Relaxed surfaces of Si4TeBe (P3m1)

Miller indices refer to the conventional cell with roughly a = 3.9 Å, c = 9.6 Å. A slab's termination, or an adsorbate's site, needn't be the most stable one. Unless it was free, the lattice is the bulk crystal's, which may come from another functional.

A (0001) slab (2 Be, 8 Si and 2 Te atoms), relaxed in r2SCAN+rVV10 with the first 4 atoms held:
12
Lattice="3.8849 0 0 -1.9424 3.3644 0 0 0 30.7912" pbc="T T F"
Si 1.942 1.121 13.357
Si 0 0 14.101
Te 0 0 16.69
Be 0 2.243 17.557
Te 0 0 7.353
Be 0 2.243 7.989
Si 0 2.243 10.27
Si 1.942 1.121 11.004
Si 0 2.243 19.786
Si 1.942 1.121 20.537
Si 1.942 1.121 22.956
Si 0 0 23.546

A (11-20) slab (6 Be, 24 Si and 6 Te atoms), relaxed in r2SCAN+rVV10:
36
Lattice="6.7288 0 0 0 9.56 0 0 0 23.9722" pbc="T T F"
Si 4.507 8.889 6.578
Te 6.607 2.546 6.831
Be 1.938 3.507 7.467
Si 2.384 5.645 7.529
Si 6.356 0.144 7.677
Si 4.286 6.908 7.766
Si 3.649 9.25 8.819
Be 5.608 3.424 8.932
Te 3.38 2.504 9.013
Si 1.278 8.885 9.136
Si 5.641 5.632 9.17
Si 1.055 6.551 9.179
Si 4.642 8.79 10.923
Te 0.005 2.585 10.973
Be 2.28 3.41 10.99
Si 2.295 5.63 11
Si 4.513 6.447 11.077
Si 0.15 9.557 11.106
Si 1.148 6.447 12.895
Si 3.515 9.557 12.867
Te 3.369 2.585 12.999
Be 5.645 3.41 12.982
Si 5.66 5.63 12.973
Si 1.277 8.79 13.049
Si 2.276 5.632 14.803
Si 4.419 6.551 14.793
Si 4.643 8.885 14.836
Te 0.015 2.504 14.959
Be 2.243 3.424 15.041
Si 0.285 9.25 15.153
Si 0.922 6.908 16.206
Si 2.992 0.144 16.296
Si 5.748 5.645 16.443
Be 5.303 3.507 16.505
Te 3.242 2.546 17.141
Si 1.143 8.889 17.395

A (10-10) slab (10 Be, 40 Si and 10 Te atoms), relaxed in r2SCAN+rVV10 with the first 32 atoms held:
60
Lattice="7.7698 0 0 0 9.56 0 0 0 31.082" pbc="T T F"
Si 0 0.015 11.616
Si 3.885 0.015 11.616
Te 0 2.603 11.616
Te 3.885 2.603 11.616
Be 1.942 3.47 12.737
Be 5.827 3.47 12.737
Si 1.942 5.691 12.737
Si 5.827 5.691 12.737
Si 0 6.47 13.859
Si 3.885 6.47 13.859
Si 0 8.83 13.859
Si 3.885 8.83 13.859
Si 1.942 0.015 14.98
Si 5.827 0.015 14.98
Te 1.942 2.603 14.98
Te 5.827 2.603 14.98
Be 0 3.47 16.102
Be 3.885 3.47 16.102
Si 0 5.691 16.102
Si 3.885 5.691 16.102
Si 1.942 6.47 17.223
Si 5.827 6.47 17.223
Si 1.942 8.83 17.223
Si 5.827 8.83 17.223
Si 0 0.015 18.345
Si 3.885 0.015 18.345
Te 0 2.603 18.345
Te 3.885 2.603 18.345
Be 1.942 3.47 19.466
Be 5.827 3.47 19.466
Si 1.942 5.691 19.466
Si 5.827 5.691 19.466
Te 1.942 2.314 7.932
Te 5.827 2.314 7.932
Si 0 7.939 7.996
Si 3.885 7.939 7.996
Si 1.942 9.267 8.293
Si 5.827 9.267 8.293
Be 0 3.318 9.109
Be 3.885 3.318 9.109
Si 0 5.803 9.297
Si 3.885 5.803 9.297
Si 1.942 6.442 10.537
Si 5.827 6.442 10.537
Si 1.942 8.783 10.577
Si 5.827 8.783 10.577
Si 0 6.533 20.52
Si 3.885 6.533 20.52
Si 0 8.887 20.554
Si 3.885 8.887 20.554
Si 1.942 9.372 21.727
Si 5.827 9.372 21.727
Te 1.942 2.764 21.943
Te 5.827 2.764 21.943
Be 0 3.977 22.536
Be 3.885 3.977 22.536
Si 1.942 7.357 22.815
Si 5.827 7.357 22.815
Si 0 6.117 22.931
Si 3.885 6.117 22.931

A (10-10) slab (10 Be, 40 Si and 10 Te atoms), relaxed in r2SCAN+rVV10 with the first 32 atoms held:
60
Lattice="7.7698 0 0 0 9.56 0 0 0 31.082" pbc="T T F"
Si 0 0.015 11.616
Si 3.885 0.015 11.616
Te 0 2.603 11.616
Te 3.885 2.603 11.616
Be 1.942 3.47 12.737
Be 5.827 3.47 12.737
Si 1.942 5.691 12.737
Si 5.827 5.691 12.737
Si 0 6.47 13.859
Si 3.885 6.47 13.859
Si 0 8.83 13.859
Si 3.885 8.83 13.859
Si 1.942 0.015 14.98
Si 5.827 0.015 14.98
Te 1.942 2.603 14.98
Te 5.827 2.603 14.98
Be 0 3.47 16.102
Be 3.885 3.47 16.102
Si 0 5.691 16.102
Si 3.885 5.691 16.102
Si 1.942 6.47 17.223
Si 5.827 6.47 17.223
Si 1.942 8.83 17.223
Si 5.827 8.83 17.223
Si 0 0.015 18.345
Si 3.885 0.015 18.345
Te 0 2.603 18.345
Te 3.885 2.603 18.345
Be 1.942 3.47 19.466
Be 5.827 3.47 19.466
Si 1.942 5.691 19.466
Si 5.827 5.691 19.466
Te 1.942 2.32 7.931
Te 5.827 2.32 7.931
Si 0 7.946 7.998
Si 3.885 7.946 7.998
Si 1.942 9.274 8.292
Si 5.827 9.274 8.292
Be 0 3.325 9.107
Be 3.885 3.325 9.107
Si 0 5.806 9.295
Si 3.885 5.806 9.295
Si 1.942 6.443 10.537
Si 5.827 6.443 10.537
Si 1.942 8.784 10.574
Si 5.827 8.784 10.574
Si 0 6.537 20.506
Si 3.885 6.537 20.506
Si 0 8.886 20.548
Si 3.885 8.886 20.548
Si 1.942 9.313 21.743
Si 5.827 9.313 21.743
Te 1.942 2.713 21.96
Te 5.827 2.713 21.96
Be 0 3.948 22.571
Be 3.885 3.948 22.571
Si 0 6.118 22.894
Si 3.885 6.118 22.894
Si 1.942 7.376 23.018
Si 5.827 7.376 23.018

A (01-11) slab (5 Be, 20 Si and 5 Te atoms), relaxed in r2SCAN+rVV10 with the first 6 atoms held:
30
Lattice="3.8849 0 0 -1.9424 10.1347 0 0 0 27.8139" pbc="T T F"
Si 1.942 1.173 13.526
Te 0 4.69 13.477
Si 1.942 7.974 13.51
Be 1.942 5.879 14.247
Si 0 2.248 14.337
Si 0 9.082 14.309
Te 0 2.477 6.862
Si 0 9.237 7.188
Si 1.943 5.761 7.701
Be 1.943 3.537 7.818
Si 0 0.147 7.942
Si 0 7.042 7.971
Si 0 0.076 10.315
Te 1.943 3.523 10.271
Si 0 6.822 10.404
Be 0 4.703 11.065
Si 1.942 7.992 11.123
Si 1.942 1.096 11.176
Si 0 2.315 16.694
Te 1.942 5.801 16.685
Si 0 9.035 16.666
Si 0 0.064 17.348
Be 0 6.973 17.477
Si 1.943 3.302 17.6
Si -0.001 0.171 19.753
Si 1.942 1.384 19.959
Si 1.943 3.67 19.95
Te 0.001 6.896 19.975
Be 1.944 8.187 20.185
Si 0.001 4.472 21.085
